Relaxed structures: Fm-3m Cs2ZrCl6(100) on Pnma Ba3GeO(010)

1 cell of Cs2ZrCl6(100) on 1 of Ba3GeO(010), with [01-1] along [001]; the film is strained by +4.0% and +2.9% in the plane and −3.2% along its normal. The learned potential PET-MAD placed the film on the substrate, for up to three pairs of terminations. DFT then relaxed up to 6 Å on each side of the interface, with the rest of the substrate held and the rest of the film rigid, and the same atoms of each slab alone.

The interface (30 Ba, 24 Cl, 8 Cs, 10 Ge, 10 O and 4 Zr atoms), relaxed in r2SCAN+rVV10:
86
Lattice="7.5074 0 0 0 7.5859 0 0 0 61.44" pbc="T T F"
O 4.145 3.684 6.944
Ba 5.199 1.669 7.006
Ba 5.694 5.381 7.114
Ba 2.91 3.92 9.084
Ge 7.208 3.423 9.242
Ba 0.664 0.147 9.264
Ge 3.862 7.307 9.341
Ba 5.333 1.646 11.496
Ba 5.843 5.399 11.472
O 0.057 7.572 11.826
O 3.684 3.782 11.921
Ba 1.61 2.164 12.316
Ba 2.143 5.957 12.316
Ge 3.682 0.236 14.589
Ba 4.296 3.687 14.589
Ge 0.071 4.029 14.589
Ba 6.965 7.48 14.589
Ba 1.61 2.164 16.862
Ba 2.143 5.957 16.862
O 0 0 17.264
O 3.754 3.793 17.264
Ba 5.364 1.629 17.667
Ba 5.897 5.422 17.667
Ba 0.542 0.106 19.94
Ge 7.436 3.557 19.94
Ba 3.212 3.899 19.94
Ge 3.825 7.35 19.94
Ba 5.364 1.629 22.212
Ba 5.897 5.422 22.212
O 0 0 22.615
O 3.754 3.793 22.615
Ba 1.61 2.164 23.017
Ba 2.143 5.957 23.017
Ge 3.682 0.236 25.29
Ba 4.296 3.687 25.29
Ge 0.071 4.029 25.29
Ba 6.965 7.48 25.29
Ba 1.61 2.164 27.563
Ba 2.143 5.957 27.563
O 3.711 3.802 27.911
O 0.052 0.008 28.061
Ba 5.396 1.707 28.388
Ba 5.848 5.469 28.393
Ge 3.816 7.358 30.474
Ge 7.218 3.508 30.638
Ba 0.632 0.133 30.727
Ba 2.951 3.919 30.663
Ba 5.552 5.453 32.809
Ba 5.101 1.675 32.881
O 3.952 3.717 32.916
Cl 0.031 0.027 34.241
Cs 2.037 3.896 34.956
Cl 4.537 1.275 35.998
Cl 5.285 5.425 36.037
Zr 6.549 7.515 36.664
Cl 0.372 1.957 37.142
Cl 0.936 6.056 37.249
Cl 5.853 7.499 39.017
Cl 2.624 3.976 39.448
Cs 6.294 3.997 39.455
Cs 2.499 0.305 39.58
Cl 0.833 2.241 41.938
Cl 4.34 2.279 41.939
Zr 2.567 4.02 41.938
Cl 0.791 5.759 41.94
Cl 4.307 5.794 41.937
Cs 2.568 0.226 44.427
Cl 2.567 4.021 44.401
Cs 6.321 4.018 44.443
Cl 6.32 0.228 44.469
Zr 6.321 0.227 46.931
Cl 0.553 2.001 46.929
Cl 4.545 1.966 46.932
Cl 4.587 6.034 46.931
Cl 0.586 6.072 46.931
Cl 6.318 0.225 49.395
Cs 6.324 4.017 49.385
Cs 2.574 0.223 49.492
Cl 2.57 4.018 49.492
Cl 0.816 2.265 51.941
Cl 4.334 2.274 51.938
Cl 0.803 5.752 51.943
Cl 4.328 5.76 51.946
Zr 2.571 4.015 51.953
Cs 6.326 4.006 54.149
Cl 2.569 4.013 54.442

The strained slab of Fm-3m Cs2ZrCl6(100) alone (24 Cl, 8 Cs and 4 Zr atoms), relaxed in r2SCAN+rVV10:
36
Lattice="7.5074 0 0 0 7.5859 0 0 0 33.6" pbc="T T F"
Cl 6.298 0.24 6.793
Cs 2.545 0.232 7.085
Zr 6.298 0.242 9.281
Cl 0.548 1.988 9.289
Cl 4.531 1.98 9.29
Cl 0.553 6.087 9.297
Cl 4.543 6.079 9.294
Cl 6.296 0.246 11.743
Cs 6.299 4.036 11.741
Cs 2.547 0.248 11.847
Cl 2.538 4.039 11.84
Cl 0.808 2.263 14.302
Cl 4.314 2.301 14.303
Zr 2.542 4.042 14.303
Cl 0.766 5.781 14.304
Cl 4.282 5.816 14.301
Cs 2.542 0.248 16.792
Cl 6.295 0.25 16.834
Cl 2.542 4.043 16.765
Cs 6.296 4.04 16.807
Zr 6.295 0.249 19.296
Cl 0.528 2.023 19.294
Cl 4.52 1.988 19.297
Cl 0.56 6.094 19.296
Cl 4.562 6.056 19.295
Cl 6.293 0.247 21.759
Cs 6.298 4.039 21.75
Cs 2.549 0.244 21.857
Cl 2.545 4.04 21.856
Cl 0.791 2.287 24.305
Cl 4.309 2.296 24.303
Zr 2.546 4.037 24.318
Cl 0.777 5.774 24.308
Cl 4.303 5.782 24.31
Cs 6.301 4.027 26.514
Cl 2.543 4.035 26.807
